Relaxed structures: R3m InSe(0001) on I4/mmm Bi2O2Te(101)

4 cells of InSe(0001) on 2 of Bi2O2Te(101), with [1-210] along [010]; the film is strained by −1.1% and −4.5% in the plane and +2.0% along its normal. The learned potential PET-MAD placed the film on the substrate, for up to three pairs of terminations. DFT then relaxed up to 6 Å on each side of the interface, with the rest of the substrate held and the rest of the film rigid, and the same atoms of each slab alone.

The interface (24 Bi, 24 In, 24 O, 24 Se and 12 Te atoms), relaxed in r2SCAN+rVV10:
108
Lattice="3.9797 0 0 0 13.3053 0 0 0 60.48" pbc="T T F"
Bi 3.97 1.499 6.883
Bi 1.98 8.152 6.883
O 1.988 2.646 7.14
O 3.978 9.298 7.14
Te 0 5.936 7.813
Te 1.99 12.588 7.813
O 3.979 2.259 8.929
O 1.989 8.912 8.929
Bi 1.988 3.418 9.161
Bi 3.978 10.07 9.161
Bi 3.979 0.477 10.48
Bi 1.989 7.129 10.48
O 1.991 1.7 10.788
O 0.002 8.352 10.788
Te 0 4.761 11.722
Te 1.99 11.414 11.722
O 0 1.137 12.671
O 1.99 7.79 12.671
Bi 1.99 2.31 13.039
Bi 0 8.963 13.039
Bi 1.99 6.022 14.202
Bi 0 12.675 14.202
O 1.99 0.542 14.57
O 0 7.195 14.57
Te 0 3.571 15.519
Te 1.99 10.224 15.519
O 1.99 6.6 16.469
O 0 13.252 16.469
Bi 1.99 1.12 16.836
Bi 0 7.772 16.836
Bi 1.99 4.832 18
Bi 0 11.485 18
O 0 6.005 18.368
O 1.99 12.657 18.368
Te 0 2.381 19.317
Te 1.99 9.033 19.317
O 1.99 5.409 20.266
O 0 12.062 20.266
Bi 0 6.582 20.634
Bi 1.99 13.235 20.634
Bi 1.99 3.642 21.797
Bi 0 10.294 21.797
O 0 4.814 22.165
O 1.99 11.467 22.165
Te 0.001 1.166 23.084
Te 1.989 7.828 23.099
O 1.994 4.255 24.047
O 3.975 10.899 24.06
Bi 0.006 5.47 24.351
Bi 1.984 12.118 24.353
Bi 2.001 2.524 25.667
Bi 3.968 9.189 25.706
O 0.01 3.671 25.891
O 1.979 10.334 25.923
Te 3.973 0.007 27.024
Te 1.994 6.641 27.056
O 2.005 3.272 27.69
O 3.963 9.957 27.727
Bi 0.011 4.421 27.948
Bi 1.98 11.114 27.969
Se 1.241 2.525 30.938
Se 1.25 9.176 30.943
Se 3.218 5.861 31.006
Se 3.256 12.503 30.988
In 3.235 1.472 32.291
In 1.227 4.753 32.318
In 3.236 8.134 32.3
In 1.266 11.409 32.318
In 3.235 1.449 35.08
In 1.247 4.772 35.091
In 3.237 8.102 35.084
In 1.245 11.425 35.091
Se 1.246 2.522 36.414
Se 3.236 5.848 36.414
Se 1.246 9.175 36.414
Se 3.236 12.501 36.414
Se 1.244 0.294 39.571
Se 3.234 3.621 39.571
Se 1.244 6.947 39.571
Se 3.234 10.273 39.571
In 1.244 2.544 40.901
In 3.233 5.87 40.901
In 1.244 9.196 40.901
In 3.233 12.523 40.901
In 1.246 2.554 43.683
In 3.236 5.88 43.683
In 1.246 9.207 43.683
In 3.236 12.533 43.683
Se 1.246 0.305 45.014
Se 3.236 3.631 45.014
Se 1.246 6.957 45.014
Se 3.236 10.283 45.014
Se 3.234 1.403 48.171
Se 1.244 4.73 48.171
Se 3.234 8.056 48.171
Se 1.244 11.382 48.171
In 1.244 0.326 49.5
In 3.233 3.652 49.5
In 1.244 6.979 49.5
In 3.233 10.305 49.5
In 1.253 0.327 52.284
In 3.242 3.653 52.284
In 1.253 6.98 52.284
In 3.242 10.306 52.284
Se 3.242 1.404 53.614
Se 1.252 4.73 53.614
Se 3.242 8.056 53.614
Se 1.252 11.383 53.614

The strained slab of R3m InSe(0001) alone (24 In and 24 Se atoms), relaxed in r2SCAN+rVV10:
48
Lattice="3.9797 0 0 0 13.3053 0 0 0 35.84" pbc="T T F"
Se 1.249 2.536 6.601
Se 3.239 5.862 6.6
Se 1.249 9.189 6.602
Se 3.239 12.516 6.601
In 3.238 1.46 7.932
In 1.248 4.786 7.932
In 3.238 8.112 7.932
In 1.248 11.44 7.932
In 3.235 1.458 10.714
In 1.244 4.783 10.713
In 3.234 8.111 10.714
In 1.245 11.437 10.713
Se 1.245 2.534 12.04
Se 3.234 5.86 12.04
Se 1.245 9.187 12.04
Se 3.234 12.513 12.04
Se 1.243 0.306 15.197
Se 3.232 3.633 15.197
Se 1.243 6.959 15.197
Se 3.232 10.285 15.197
In 1.242 2.556 16.527
In 3.232 5.882 16.527
In 1.242 9.208 16.527
In 3.232 12.535 16.527
In 1.245 2.566 19.309
In 3.235 5.892 19.309
In 1.245 9.219 19.309
In 3.235 12.545 19.309
Se 1.245 0.317 20.64
Se 3.234 3.643 20.64
Se 1.245 6.969 20.64
Se 3.234 10.295 20.64
Se 3.232 1.415 23.797
Se 1.243 4.742 23.797
Se 3.232 8.068 23.797
Se 1.243 11.394 23.797
In 1.242 0.338 25.126
In 3.232 3.664 25.126
In 1.242 6.991 25.126
In 3.232 10.317 25.126
In 1.251 0.339 27.91
In 3.241 3.665 27.91
In 1.251 6.992 27.91
In 3.241 10.318 27.91
Se 3.241 1.416 29.24
Se 1.251 4.742 29.24
Se 3.241 8.068 29.24
Se 1.251 11.395 29.24
